Relaxed structures: GaAs/Al0.25Ga0.75As0.0625P0.9375 on GaAs(001)

Each layer is strained to the substrate's lattice, and an alloy is one quasirandom cell.

Bulk Al0.25Ga0.75As0.0625P0.9375, strained in its (001) plane (4 Al, 1 As, 12 Ga and 15 P atoms), relaxed in r2SCAN+rVV10:
32
Lattice="7.9917 0 0 0 7.9917 0 0 0 10.5473" pbc="T T T"
Al 0.043 0.001 0.621
Ga 3.954 0.001 0.627
Al 0.001 3.996 0.658
Ga 3.995 3.996 0.661
P 1.997 0 1.978
P 2 3.996 1.974
P 5.993 3.997 1.974
As 5.995 7.991 1.976
Ga 2.001 2.003 3.298
Ga 5.991 2.042 3.331
Ga 5.99 5.949 3.331
Ga 2 5.989 3.297
P 0.006 2.005 4.629
P 3.989 2.005 4.628
P 0.005 5.985 4.627
P 3.99 5.986 4.627
Ga 0.007 3.997 5.942
Ga 3.989 3.997 5.942
Al 0.001 7.989 5.934
Ga 3.997 7.99 5.933
P 5.992 0 7.247
P 2 7.99 7.25
P 1.999 3.996 7.253
P 5.993 3.996 7.25
Al 1.999 2.003 8.558
Ga 5.99 1.998 8.568
Ga 2 5.986 8.559
Ga 5.991 5.994 8.569
P 0.006 2.006 9.878
P 3.989 2.007 9.876
P 0.007 5.987 9.882
P 3.989 5.987 9.879

A superlattice of the two layers (6 Al, 26 As, 42 Ga and 22 P atoms), relaxed in r2SCAN:
96
Lattice="7.9917 0 0 0 7.9917 0 0 0 32.7739" pbc="T T T"
Ga 0 0 0.704
Ga 3.995 0 0.706
Ga 0.009 3.996 0.718
Ga 3.986 3.996 0.72
As 1.997 0 2.119
As 5.994 0 2.117
As 1.997 3.996 2.138
As 5.994 3.996 2.12
Ga 1.998 1.995 3.535
Ga 5.994 1.997 3.53
Ga 1.998 5.996 3.535
Ga 5.994 5.994 3.53
As 3.997 1.997 4.945
As 7.991 1.997 4.945
As 3.997 5.995 4.945
As 7.991 5.995 4.945
Ga -0.001 0 6.358
Ga 3.997 0 6.358
Ga 0 3.996 6.356
Ga 3.996 3.996 6.356
As 1.998 0 7.769
As 5.994 0 7.769
As 1.998 3.996 7.769
As 5.994 3.996 7.769
Ga 1.998 1.998 9.181
Ga 5.994 1.997 9.18
Ga 1.998 5.994 9.181
Ga 5.994 5.994 9.18
As 3.997 1.997 10.592
As 7.991 1.997 10.593
As 3.997 5.995 10.592
As 7.991 5.995 10.593
Ga 0 0 12.007
Ga 3.997 0 12.005
Ga 3.998 3.996 12.001
Ga 7.989 3.996 12.002
As 1.999 0 13.418
As 5.993 0 13.42
As 1.999 3.996 13.402
As 5.993 3.996 13.419
Ga 1.997 2.007 14.819
Ga 5.994 1.998 14.833
Ga 1.997 5.984 14.819
Ga 5.994 5.993 14.833
As 0.008 2.008 16.242
As 3.988 2.006 16.238
As 0.008 5.984 16.242
As 3.988 5.985 16.238
Al 0.047 0 17.626
Ga 3.95 0 17.632
Al 0.004 3.996 17.667
Ga 3.993 3.996 17.668
P 1.998 0 18.987
As 5.995 0 18.979
P 2 3.996 18.983
P 5.993 3.996 18.981
Ga 2.001 2.003 20.308
Ga 5.991 2.042 20.339
Ga 5.991 5.949 20.337
Ga 2 5.989 20.307
P 0.006 2.006 21.638
P 3.99 2.006 21.636
P 0.004 5.986 21.635
P 3.991 5.986 21.634
Ga 0.006 3.997 22.95
Al 0.001 7.99 22.94
Ga 3.997 7.99 22.939
Ga 3.989 3.998 22.95
P 5.993 0 24.252
P 1.999 3.996 24.259
P 5.993 3.996 24.257
P 2 7.991 24.253
Al 1.999 2.003 25.562
Ga 5.99 1.997 25.572
Ga 2 5.987 25.561
Ga 5.991 5.995 25.573
P 0.007 2.006 26.88
P 3.989 2.006 26.878
P 0.007 5.987 26.885
P 3.988 5.988 26.881
Al 0.043 0.001 28.17
Ga 3.953 0.001 28.177
Al 0.002 3.996 28.204
Ga 3.994 3.996 28.209
P 1.996 0 29.525
P 1.998 3.996 29.521
P 5.994 3.997 29.521
As 5.995 7.99 29.523
Ga 2 2.002 30.843
Ga 2 5.99 30.843
Ga 5.99 2.043 30.876
Ga 5.99 5.949 30.878
P 0.006 2.007 32.173
P 3.988 2.007 32.176
P 0.007 5.984 32.173
P 3.988 5.984 32.177
